Relaxed surfaces of YHf2N3 (P-3m1)

Miller indices refer to the conventional cell with roughly a = 3.2 Å, c = 8.0 Å. A slab's termination, or an adsorbate's site, needn't be the most stable one. Unless it was free, the lattice is the bulk crystal's, which may come from another functional.

A (10-12) slab (10 Hf, 15 N and 5 Y atoms), relaxed in PBEsol:
30
Lattice="3.2415 0 0 0 9.8054 0 0 0 24.6928" pbc="T T F"
N 1.621 4.795 7.659
Y 0 6.628 7.71
N 1.621 1.693 7.754
N 1.621 8.398 7.768
Hf 0 0.106 7.937
Hf 0 3.288 7.853
N 0 3.242 9.945
N 0 0.084 10.062
Hf 1.621 1.673 10.072
Y 1.621 5.023 10.059
N 0 6.754 10.077
Hf 1.621 8.282 10.064
Hf 0 0.07 12.315
N 1.621 1.607 12.286
Y 0 3.376 12.346
N 1.621 8.279 12.346
N 1.621 5.144 12.407
Hf 0 6.682 12.378
Y 1.621 1.729 14.634
Hf 1.621 5.079 14.621
N 0 6.668 14.631
Hf 1.621 8.275 14.629
N 0 9.803 14.616
N 0 3.51 14.748
Hf 0 3.464 16.839
Hf 0 6.646 16.756
N 1.621 5.058 16.939
N 1.621 8.16 16.925
Y 0 0.124 16.982
N 1.621 1.956 17.034

A (10-13) slab (24 Hf, 36 N and 12 Y atoms), relaxed in PBEsol:
72
Lattice="6.483 0 0 1.6208 11.6425 0 0 0 26.9299" pbc="T T F"
Y 6.474 0.394 7.613
N 1.533 1.859 8.148
N 4.945 1.867 8.142
Hf 3.238 3.158 8.499
Hf 6.483 3.335 8.577
N 1.64 4.807 8.663
N 4.843 4.807 8.676
Hf 3.239 6.319 9.054
Hf 6.485 6.368 9.07
N 4.863 7.84 9.146
N 1.616 7.819 9.184
Y 3.247 9.576 9.478
Y 6.471 9.586 9.471
N 1.622 11.343 9.871
N 4.86 11.294 10.037
Hf 1.656 1.145 10.234
Hf 4.828 1.145 10.251
N 3.243 2.767 10.573
N 6.484 2.778 10.6
Hf 1.628 4.342 10.934
Hf 4.852 4.343 10.937
N 3.242 5.892 11.1
N 6.48 5.896 11.111
Y 4.861 7.621 11.547
Y 1.622 7.622 11.551
N 3.237 9.319 11.896
N 6.486 9.319 11.898
Hf 1.622 10.835 12.117
Hf 4.86 10.808 12.195
N 1.616 0.725 12.513
N 4.863 0.732 12.501
Hf 3.235 2.289 12.779
Hf 6.487 2.307 12.799
N 1.621 3.811 13.067
N 4.862 3.813 13.063
Y 3.242 5.548 13.463
Y 6.482 5.553 13.467
N 1.621 7.29 13.863
N 4.862 7.288 13.867
Hf 3.237 8.794 14.131
Hf 6.49 8.812 14.151
N 1.626 10.376 14.417
N 4.861 10.369 14.428
Hf 4.864 0.293 14.735
Hf 1.62 0.266 14.813
N 3.238 1.782 15.032
N 6.488 1.783 15.034
Y 1.62 3.479 15.379
Y 4.863 3.48 15.383
N 3.245 5.206 15.819
N 6.483 5.209 15.83
Hf 1.613 6.759 15.996
Hf 4.872 6.758 15.993
N 3.241 8.323 16.33
N 6.482 8.334 16.357
Hf 1.585 9.956 16.696
Hf 4.897 9.956 16.679
N 6.485 11.45 16.893
N 3.24 11.4 17.059
Y 3.254 1.516 17.459
Y 6.478 1.526 17.452
N 1.626 3.282 17.746
N 4.862 3.261 17.784
Hf 3.239 4.734 17.86
Hf 6.486 4.783 17.876
N 1.602 6.294 18.267
N 4.882 6.294 18.254
Hf 3.241 7.766 18.353
Hf 6.487 7.943 18.431
N 1.709 9.243 18.782
N 4.779 9.234 18.788
Y 3.25 10.708 19.317

A (10-11) slab (20 Hf, 30 N and 10 Y atoms), relaxed in PBEsol:
60
Lattice="6.483 0 0 1.6208 8.5149 0 0 0 28.5514" pbc="T T F"
Y 1.625 8.11 7.519
N 3.132 6.635 8.096
N 6.594 6.639 8.095
Hf 4.869 5.375 8.62
Hf 1.619 5.237 8.713
N 3.265 3.768 9.006
N 6.455 3.796 9.022
Hf 4.846 2.332 9.529
Hf 1.639 2.292 9.55
N 6.485 0.763 9.688
N 3.242 0.868 9.942
Y 3.269 7.659 10.227
Y 6.456 7.666 10.223
N 4.864 5.896 10.647
N 1.618 5.878 10.692
Hf 3.247 4.404 11.23
Hf 6.477 4.409 11.224
N 1.617 2.867 11.62
N 4.865 2.867 11.612
Hf 3.242 1.336 12.105
Hf 6.483 1.325 12.061
N 3.246 8.397 12.557
N 6.478 8.399 12.558
Y 1.621 6.669 12.927
Y 4.862 6.67 12.924
N 3.241 4.961 13.387
N 6.483 4.956 13.377
Hf 1.621 3.483 13.816
Hf 4.86 3.481 13.815
N 3.242 1.946 14.287
N 6.483 1.941 14.264
Hf 1.621 0.404 14.736
Hf 4.864 0.406 14.736
N 1.622 7.442 15.164
N 4.863 7.447 15.175
Y 3.242 5.733 15.624
Y 6.483 5.733 15.628
N 1.616 4.005 15.994
N 4.867 4.004 15.993
Hf 6.482 2.551 16.447
Hf 3.242 2.562 16.49
N 1.624 1.021 16.932
N 4.859 1.021 16.939
Hf 1.615 7.998 17.322
Hf 4.869 7.994 17.327
N 3.244 6.524 17.859
N 6.481 6.506 17.905
Y 1.594 4.743 18.324
Y 4.89 4.736 18.328
N 6.483 3.02 18.61
N 3.24 3.125 18.864
Hf 1.603 1.595 19.001
Hf 4.878 1.556 19.022
N 3.27 0.092 19.529
N 6.46 0.119 19.545
Hf 3.244 7.166 19.838
Hf 6.477 7.027 19.931
N 1.73 5.767 20.455
N 4.752 5.764 20.456
Y 3.238 4.292 21.033

A (10-13) slab (12 Hf, 18 N and 6 Y atoms), relaxed in PBEsol with the first 14 atoms held:
36
Lattice="3.2415 0 0 1.6208 11.6425 0 0 0 26.4889" pbc="T T F"
Y 3.242 5.551 11.086
N 1.621 7.265 11.527
Hf 3.242 8.781 11.759
N 1.621 10.357 12.055
Hf 1.621 0.29 12.351
N 3.242 1.805 12.583
Y 1.621 3.52 13.024
N 3.242 5.235 13.465
Hf 1.621 6.75 13.697
N 3.242 8.326 13.993
Hf 1.621 9.902 14.289
N 3.242 11.417 14.521
Y 3.242 1.489 14.962
N 1.621 3.204 15.403
N 1.621 11.56 7.811
Hf 1.621 1.158 8.03
N 3.242 2.823 8.22
Hf 1.621 4.336 8.598
N 3.242 5.837 8.696
Y 1.621 7.568 9.129
N 3.242 9.257 9.585
Hf 1.621 10.737 9.709
N 1.621 0.737 10.111
Hf 3.242 2.328 10.465
N 1.621 3.856 10.641
Hf 3.242 4.732 15.586
N 1.621 6.304 15.902
Hf 3.242 7.925 16.222
N 1.621 9.402 16.549
Y 3.242 11.173 16.987
N 3.242 1.268 17.318
Hf 1.621 2.754 17.455
N 3.242 4.27 17.855
Hf 1.621 5.814 17.962
N 3.242 7.262 18.413
Y 1.621 8.815 18.871

A (0001) slab (8 Hf, 12 N and 4 Y atoms), relaxed in PBEsol:
24
Lattice="3.2415 0 0 0 5.6144 0 0 0 31.3778" pbc="T T F"
Y 0 5.443 7.823
N 1.621 0.841 9.122
N 0 3.808 9.268
Hf 0 1.89 10.263
Hf 1.621 4.626 10.427
N 0 0.028 11.677
N 1.621 2.78 11.663
Hf 1.621 0.947 12.961
Hf 0 3.74 12.979
N 0 1.868 14.185
N 1.621 4.674 14.19
Y 0 0 15.687
Y 1.621 2.807 15.691
N 1.621 0.939 17.192
N 0 3.747 17.188
Hf 0 1.861 18.417
Hf 1.621 4.682 18.399
N 0 0.027 19.715
N 1.621 2.779 19.701
Hf 0 3.795 20.951
Hf 1.621 0.918 21.115
N 1.621 4.613 22.11
N 0 1.966 22.256
Y 1.621 2.979 23.555

A (10-14) slab (14 Hf, 21 N and 7 Y atoms), relaxed in PBEsol with the first 17 atoms held:
42
Lattice="3.2415 0 0 0 13.8098 0 0 0 27.6956" pbc="T T F"
Y 0 4.68 11.875
N 0 11.584 11.875
Hf 1.621 13.103 12.389
N 1.621 6.315 12.552
N 0 0.761 12.832
Hf 0 7.783 12.995
Y 1.621 2.397 13.509
N 1.621 9.302 13.509
Hf 0 10.821 14.023
N 0 4.033 14.186
N 1.621 12.288 14.466
Hf 1.621 5.5 14.629
Y 0 0.114 15.143
N 0 7.019 15.143
Hf 1.621 8.538 15.657
N 1.621 1.75 15.821
N 0 10.006 16.1
N 0 13.417 7.837
Hf 1.621 0.778 8.234
N 0 2.407 8.68
Hf 1.621 3.844 9.247
N 1.621 10.972 9.444
Hf 0 12.21 9.52
N 0 5.322 9.557
N 1.621 0.087 10.242
Y 1.621 6.974 10.223
Hf 0 1.596 10.817
N 0 8.564 10.946
N 1.621 3.069 11.201
Hf 1.621 10.044 11.247
Hf 0 3.231 16.208
N 1.621 4.723 16.75
Y 1.621 11.725 16.812
Hf 0 6.265 17.289
N 0 13.368 17.448
Hf 1.621 1.008 17.787
N 1.621 7.688 17.778
N 0 2.45 18.388
Y 0 9.243 18.408
Hf 1.621 3.961 18.729
N 0 5.318 19.379
Y 1.621 6.803 20.043
